Relaxed structures: Pd(001) on Hf-ended SrHfO3(101) (orthorhombic perovskite structure)

The metal film is strained to fit the substrate, and the learned potential PET-MAD placed it. DFT then relaxed the substrate's upper half and the film's two nearest planes, with the rest of the film rigid.

The substrate's slab alone (12 Hf, 36 O and 12 Sr atoms), relaxed in r2SCAN+rVV10:
60
Lattice="0 -8.1393 0 8.1563 0 0 0 0 29.6223" pbc="T T F"
O 6.045 -7.808 5.519
O 6.045 -4.402 5.519
O 2.281 -3.724 5.5
O 2.281 -0.348 5.5
Sr 0.369 -2.035 5.574
Sr 4.061 -2.036 5.59
Sr 4.154 -6.105 5.717
Sr 7.92 -6.105 5.688
O 1.788 -6.105 7.154
O 0.062 -3.698 7.348
O 0.062 -0.373 7.348
O 5.749 -2.035 7.35
Hf 2.1 -8.119 7.498
Hf 2.1 -4.091 7.498
Hf 6.171 -4.058 7.513
Hf 6.171 -0.013 7.513
O 4.136 -7.763 7.739
O 4.136 -4.447 7.739
O 6.572 -6.105 7.791
O 2.399 -2.035 7.832
Sr 0.141 -2.035 9.475
Sr 4.247 -2.035 9.549
O 1.866 -7.838 9.585
O 1.866 -4.372 9.586
O 6.409 -3.755 9.592
O 6.409 -0.316 9.592
Sr 4.013 -6.105 9.701
Sr 8.139 -6.105 9.743
O 5.948 -6.104 11.268
O 4.13 -3.784 11.392
O 1.767 -2.034 11.365
O 4.131 -0.284 11.392
Hf 2.083 -4.062 11.611
Hf 6.18 -4.064 11.605
Hf 2.083 -0.006 11.611
Hf 6.18 -0.004 11.605
O 0.053 -7.83 11.862
O 2.426 -6.104 11.901
O 0.053 -4.377 11.862
O 6.386 -2.034 12.01
O 5.926 -7.823 13.66
O 5.925 -4.379 13.66
O 2.293 -3.724 13.673
Sr 4.247 -2.034 13.676
O 2.293 -0.346 13.673
Sr 0.015 -6.103 13.838
Sr 0.102 -2.034 13.752
Sr 4.054 -6.103 13.876
O 2.031 -6.103 15.449
O 0.045 -4.026 15.396
O 6.149 -2.033 15.4
O 0.045 -0.04 15.395
Hf 6.145 -8.102 15.587
Hf 6.145 -4.102 15.588
Hf 2.103 -4.004 15.608
Hf 2.103 -0.063 15.608
O 4.123 -8.089 15.781
O 4.123 -4.116 15.782
O 6.286 -6.102 15.916
O 2.033 -2.033 16.039

The strained film alone (36 Pd atoms), relaxed in r2SCAN+rVV10:
36
Lattice="0 -8.1393 0 8.1563 0 0 0 0 29.6223" pbc="T T F"
Pd 0.645 -7.978 17.979
Pd 3.364 -7.978 17.979
Pd 6.083 -7.978 17.979
Pd 0.645 -5.265 17.979
Pd 3.364 -5.265 17.979
Pd 6.083 -5.265 17.979
Pd 0.645 -2.552 17.979
Pd 3.364 -2.552 17.979
Pd 6.083 -2.552 17.979
Pd 2.006 -6.621 19.937
Pd 4.724 -6.621 19.937
Pd 7.443 -6.621 19.937
Pd 2.006 -3.908 19.937
Pd 4.724 -3.908 19.937
Pd 7.443 -3.908 19.937
Pd 2.006 -1.195 19.937
Pd 4.724 -1.195 19.937
Pd 7.443 -1.195 19.937
Pd 0.648 -7.976 21.913
Pd 3.367 -7.976 21.913
Pd 6.085 -7.976 21.913
Pd 0.648 -5.263 21.913
Pd 3.367 -5.263 21.913
Pd 6.085 -5.263 21.913
Pd 0.648 -2.55 21.913
Pd 3.367 -2.55 21.913
Pd 6.085 -2.55 21.913
Pd 2.007 -6.619 23.859
Pd 4.726 -6.619 23.859
Pd 7.445 -6.619 23.859
Pd 2.007 -3.906 23.859
Pd 4.726 -3.906 23.859
Pd 7.445 -3.906 23.859
Pd 2.007 -1.193 23.859
Pd 4.726 -1.193 23.859
Pd 7.445 -1.193 23.859
